Computed properties of Hf2Ti3MoSi4 (Pm)

This crystal was derived from Hf5MoSi4 (P4/m; itself a constructed crystal) by replacing 60% of the Hf by Ti in an ordered pattern.

Structure relaxed by r2SCAN in the program VASP. Relaxed separately: PBEsol (VASP), the machine-learned potential PET-OMat-S and mBEEF (VASP).

Computing times, on virtual CPUs of a shared Intel Xeon server
Method | k-points | One run
r2SCAN (VASP) | 5×5×9 | not given
r2SCAN (GPAW) | 5×5×9 | 3.6 min on 8 CPUs
PBEsol (VASP) | 5×5×9 | not given
SCAN (VASP) | 5×5×9 | not given
mBEEF (VASP) | 5×5×9 | not given
PET-OMat-S | n/a | under 1 s on 1 CPU
One run is the wall time to compute the 10-atom cell from scratch, at fixed geometry with those k-points, plus any analysis of its bands, orbitals and charges, which differs between methods.

mBEEF is a meta-GGA that was fitted to molecules, solids and adsorption together. The density of states is a broadened average over interpolated bands, and can be 20% or more from the value at the Fermi level itself.

Method | Formation energy (eV/atom) | Volume per atom (Å³) | Bulk modulus (GPa) | Density of states within 0.4 eV of E_F (states/eV per atom)
r2SCAN | −0.767 | 15.87 | n/a | 0.48
PBEsol | −0.797 | 15.55 | n/a | 0.51
PET-OMat-S | −0.722 | 16.05 | 152 | n/a
mBEEF | −0.693 | 15.63 | n/a | 0.49

It has no band gap in r2SCAN, and the states at the Fermi level are mainly Ti d and Hf d.

At 0 K, PET-OMat-S finds no imaginary vibration in a supercell of 80 atoms. Its r2SCAN energy of mixing from Hf5MoSi4 and Ti5MoSi4 in the P4/m structure is +35 meV/atom.

The crystal is monoclinic, Pm (No. 6), with a = 6.717 Å, b = 3.500 Å, c = 6.750 Å, β = 90.6°. Its sites are Si 1a (0.124, 0, 0.632), 1a (0.866, 0, 0.379), 1a (0.383, 0, 0.121), 1a (0.624, 0, 0.869); Mo 1a (0.501, 0, 0.501); Hf 1a (0.999, 0, 0.001), 1b (0.183, 1/2, 0.335); Ti 1b (0.818, 1/2, 0.666), 1b (0.668, 1/2, 0.175), 1b (0.334, 1/2, 0.822).